Relaxed surfaces of Sr2CsAs (R-3m)

Miller indices refer to the conventional cell with roughly a = 4.6 Å, c = 37.2 Å. A slab's termination, or an adsorbate's site, needn't be the most stable one. Unless it was free, the lattice is the bulk crystal's, which may come from another functional.

A (0001) slab (1 As, 1 Cs and 2 Sr atoms, net moment 0.5 μB), relaxed in r2SCAN+rVV10 with the first atom held:
4
Lattice="4.6126 0 0 -2.3063 3.9946 0 0 0 23.9123" pbc="T T F"
Sr 2.306 1.332 11.326
Sr 0 0 8.188
As 0 2.663 9.68
Cs 0 0 15.576
